Relaxed structures: P3121 GeO2(10-11) on Pnma GeSe(100)

2 cells of GeO2(10-11) on 4 of GeSe(100), with [2-1-1-3] along [010]; the film is strained by +2.7% and −3.5% in the plane and +0.6% along its normal. The learned potential PET-MAD placed the film on the substrate, for up to three pairs of terminations. DFT then relaxed up to 6 Å on each side of the interface, with the rest of the substrate held and the rest of the film rigid, and the same atoms of each slab alone.

The strained slab of P3121 GeO2(10-11) alone (36 Ge and 72 O atoms), relaxed in r2SCAN+rVV10:
108
Lattice="-7.5709 0 0 -3.7854 -9.1422 0 0 0 33.6" pbc="T T F"
O -1.593 -2.781 7.227
O -7.403 -0.521 7.311
O -6.234 -8.834 7.844
O -6.366 -3.251 7.93
O -8.894 -7.716 7.968
Ge -2.243 -1.387 8.13
Ge -10.351 -8.694 8.364
O -3.962 -1.775 8.396
Ge -7.984 -3.09 8.52
O -6.398 -6.253 8.566
Ge -7.33 -7.763 8.678
O -4.06 -4.653 8.797
Ge -4.924 -3.11 8.892
Ge -4.809 -6.14 9.238
O -3.734 -7.445 9.269
O -8.323 -4.51 9.544
O -1.157 -1.776 9.511
O -6.055 -0.372 9.88
O -7.316 -7.997 10.445
O -5.508 -3.09 10.547
O -5.119 -6.234 11.191
Ge -8.656 -4.394 11.243
O -3.213 -1.669 11.334
Ge -10.491 -9.052 11.414
O -2.803 -4.68 11.571
Ge -6.769 -6.964 11.714
O -0.853 -0.048 11.757
O -10.074 -7.418 11.896
Ge -4.788 -2.197 11.857
O -8.209 -2.902 12.008
O -7.702 -5.57 12.125
Ge -3.569 -6.097 12.212
Ge -1.699 -1.522 12.184
O -5.772 -0.91 12.505
O -6.678 -7.91 13.167
O -4.785 -3.339 13.167
O -4.057 -6.123 13.875
O -2.164 -1.552 13.875
O -9.36 -4.731 14.719
O -7.467 -0.16 14.719
Ge -7.188 -7.553 14.809
Ge -5.295 -2.982 14.809
O -8.914 -7.745 15.057
O -7.021 -3.174 15.057
Ge -3.342 -5.335 15.249
Ge -1.449 -0.764 15.249
O -6.777 -5.931 15.268
O -4.884 -1.36 15.268
Ge -7.862 -4.606 15.604
Ge -5.969 -0.035 15.604
O -6.239 -8.597 15.83
O -4.346 -4.026 15.83
O -3.325 -6.455 16.591
O -1.433 -1.884 16.591
O -8.276 -4.668 17.3
O -6.383 -0.097 17.3
O -7.9 -7.846 18.143
O -6.008 -3.275 18.143
Ge -3.835 -6.097 18.233
Ge -1.943 -1.526 18.233
O -5.561 -6.29 18.482
O -3.669 -1.719 18.482
O -5.317 -9.047 18.693
Ge -9.453 -8.451 18.673
O -3.425 -4.476 18.693
Ge -7.56 -3.88 18.673
Ge -6.402 -7.722 19.029
Ge -4.509 -3.151 19.029
O -10.458 -7.141 19.255
O -8.565 -2.57 19.255
O -7.544 -4.999 20.016
O -5.651 -0.428 20.016
O -6.816 -7.783 20.724
O -4.924 -3.212 20.724
O -4.548 -6.391 21.568
O -2.655 -1.82 21.568
Ge -8.063 -4.673 21.652
Ge -6.171 -0.102 21.652
O -2.216 -4.873 21.88
O -0.324 -0.302 21.88
O -9.536 -7.621 22.104
Ge -6.08 -7.014 22.127
O -7.644 -3.05 22.104
Ge -4.187 -2.443 22.127
Ge -3.055 -6.299 22.435
Ge -1.162 -1.728 22.435
O -7.148 -5.74 22.671
O -5.256 -1.169 22.671
O -5.801 -7.946 23.574
O -3.909 -3.374 23.574
O -3.599 -6.39 24.084
O -1.706 -1.819 24.084
O -8.078 -8.366 24.769
O -6.185 -3.795 24.769
O -8.89 -5.179 24.944
O -6.997 -0.608 24.944
Ge -6.465 -7.827 25.207
Ge -4.572 -3.256 25.207
Ge -2.777 -5.962 25.552
Ge -7.437 -4.574 25.636
Ge -0.885 -1.391 25.552
Ge -5.545 -0.003 25.636
O -6.593 -6.216 26.004
O -4.7 -1.645 26.004
O -5.623 -9.11 26.159
O -3.731 -4.539 26.159
O -10.016 -7.508 26.409
O -8.123 -2.937 26.409
